Relaxed surfaces of VC2Ti2B (Cmcm)

Miller indices refer to the conventional cell with roughly a = 3.1 Å, b = 25.3 Å, c = 3.0 Å. A slab's termination, or an adsorbate's site, needn't be the most stable one. Unless it was free, the lattice is the bulk crystal's, which may come from another functional.

A (010) slab (2 B, 4 C, 4 Ti and 2 V atoms), relaxed in r2SCAN:
12
Lattice="3.0281 0 0 0 3.077 0 0 0 25.2989" pbc="T T F"
C 2.271 1.538 7.358
Ti 0.757 0 7.47
Ti 2.271 1.538 9.539
C 0.757 0 9.552
V 0.757 0 11.536
B 2.271 1.538 12.089
B 0.757 1.538 13.21
V 2.271 0 13.763
C 2.271 0 15.747
Ti 0.757 1.538 15.76
Ti 2.271 0 17.829
C 0.757 1.538 17.941

A (111) slab (10 B, 20 C, 20 Ti and 10 V atoms), relaxed in r2SCAN:
60
Lattice="4.317 0 0 -1.0965 12.7577 0 0 0 24.2865" pbc="T T F"
B 3.777 0.319 7.465
V 1.596 0.899 7.51
C 1.672 2.815 7.513
Ti 3.832 2.926 7.665
C 3.85 5.003 7.696
Ti 1.69 5.033 7.832
C 1.693 7.189 7.876
Ti -0.463 7.135 7.997
C -0.472 9.382 8.017
Ti 1.683 9.229 8.147
B 1.637 11.935 8.304
V -0.534 11.294 8.366
B 1.686 0.136 9.546
V 3.845 0.736 9.585
C 3.852 2.7 9.724
Ti 1.698 2.743 9.754
C 1.707 4.838 9.882
Ti 3.866 4.859 9.933
C -0.449 7.004 10.054
Ti 1.711 6.977 10.098
C 1.707 9.148 10.22
Ti -0.454 9.1 10.256
V 1.702 11.117 10.397
B -0.463 11.719 10.506
V 1.714 0.552 11.736
B 2.778 12.698 11.666
C 1.727 2.502 11.886
Ti 3.886 2.566 11.896
Ti 1.729 4.677 12.06
C 3.889 4.653 12.057
Ti -0.425 6.802 12.226
C 1.732 6.827 12.229
Ti 1.735 8.914 12.391
C -0.423 8.978 12.401
V -0.41 10.928 12.551
B 1.746 11.539 12.621
B 0.67 12.518 13.781
V 3.919 0.363 13.89
Ti 1.758 2.379 14.031
C 3.914 2.332 14.066
C 1.753 4.475 14.233
Ti 3.91 4.503 14.189
C -0.403 6.642 14.405
Ti 1.755 6.621 14.354
Ti -0.394 8.737 14.532
C 1.769 8.78 14.563
V 1.776 10.744 14.701
B -0.382 11.343 14.74
V 1.838 0.186 15.921
B 2.887 12.303 15.983
Ti 3.938 2.25 16.14
C 1.776 2.098 16.27
Ti 1.767 4.345 16.29
C 3.928 4.291 16.411
Ti -0.386 6.447 16.455
C 1.771 6.477 16.59
Ti 1.79 8.553 16.621
C -0.368 8.665 16.774
V -0.292 10.581 16.777
B 1.844 11.161 16.822

A (101) slab (20 B, 40 C, 40 Ti and 20 V atoms), relaxed in r2SCAN:
120
Lattice="4.317 0 0 0 25.424 0 0 0 24.4121" pbc="T T F"
C 2.72 3.072 7.323
C 0.547 5.262 7.338
C 2.705 7.45 7.338
C 0.562 9.64 7.323
B 0.612 0.583 7.466
V 2.793 1.163 7.468
Ti 0.562 3.193 7.467
Ti 2.706 5.305 7.468
Ti 0.547 7.407 7.468
Ti 2.72 9.519 7.467
V 0.634 11.549 7.468
B 2.771 12.129 7.466
C 1.597 15.769 8.304
C 3.744 17.97 8.33
C 1.585 20.166 8.33
C 3.756 22.367 8.304
B 3.81 13.202 8.394
Ti 3.759 15.911 8.443
Ti 1.6 22.225 8.443
B 1.652 24.934 8.394
V 1.663 13.836 8.504
Ti 1.585 18.011 8.458
Ti 3.744 20.125 8.458
V 3.821 24.3 8.504
V 0.543 1.164 9.549
C 0.54 3.131 9.538
C 2.688 5.272 9.529
C 0.53 7.44 9.529
C 2.699 9.581 9.538
V 2.702 11.548 9.549
B 2.701 0.564 9.557
Ti 2.694 3.176 9.564
Ti 0.53 5.296 9.577
Ti 2.688 7.416 9.577
Ti 0.535 9.536 9.564
B 0.542 12.148 9.557
V 3.744 13.851 10.542
C 3.735 15.828 10.516
C 1.57 17.98 10.517
C 3.729 20.156 10.517
C 1.577 22.309 10.516
V 1.585 24.285 10.542
B 1.593 13.243 10.605
Ti 1.58 15.873 10.555
Ti 3.728 18.004 10.563
Ti 1.57 20.132 10.563
Ti 3.739 22.263 10.555
B 3.751 24.893 10.605
B 0.512 0.539 11.685
V 2.675 1.154 11.708
C 2.665 3.109 11.709
Ti 0.506 3.174 11.714
C 0.507 5.266 11.713
Ti 2.665 5.291 11.715
Ti 0.507 7.421 11.715
C 2.666 7.446 11.713
Ti 2.665 9.538 11.714
C 0.506 9.603 11.709
V 0.516 11.558 11.708
B 2.671 12.173 11.685
B 3.701 13.251 12.727
V 1.539 13.866 12.704
C 1.549 15.821 12.703
Ti 3.707 15.886 12.698
Ti 1.548 18.003 12.697
C 3.706 17.978 12.699
Ti 3.707 20.133 12.697
C 1.548 20.158 12.699
Ti 1.549 22.25 12.698
C 3.707 22.315 12.703
V 3.697 24.27 12.704
B 1.543 24.885 12.727
B 2.621 0.531 13.807
Ti 0.485 5.292 13.849
Ti 2.644 7.42 13.849
B 0.462 12.181 13.807
V 0.469 1.139 13.87
C 0.478 3.116 13.896
Ti 2.633 3.161 13.857
C 2.643 5.268 13.895
C 0.484 7.444 13.895
Ti 0.474 9.551 13.857
C 2.637 9.597 13.896
V 2.628 11.573 13.87
Ti 1.52 15.888 14.848
Ti 3.684 18.008 14.835
Ti 1.525 20.128 14.835
Ti 3.678 22.248 14.848
B 1.512 13.276 14.855
V 3.67 13.876 14.863
C 3.673 15.843 14.874
C 1.525 17.984 14.883
C 3.683 20.152 14.883
C 1.515 22.293 14.874
V 1.512 24.26 14.863
B 3.671 24.86 14.855
V 2.55 1.124 15.908
V 0.392 11.588 15.908
B 0.403 0.49 16.019
Ti 0.455 3.199 15.969
Ti 2.628 5.299 15.955
Ti 0.47 7.413 15.955
Ti 2.613 9.513 15.969
B 2.562 12.222 16.019
C 2.616 3.057 16.108
C 0.469 5.258 16.082
C 2.628 7.454 16.082
C 0.458 9.655 16.108
B 3.601 13.295 16.946
V 1.421 13.875 16.944
Ti 3.651 15.905 16.945
Ti 1.508 18.017 16.944
Ti 3.666 20.119 16.944
Ti 1.493 22.231 16.945
V 3.579 24.261 16.944
B 1.443 24.841 16.946
C 1.493 15.784 17.09
C 3.667 17.974 17.074
C 1.508 20.162 17.074
C 3.652 22.352 17.09
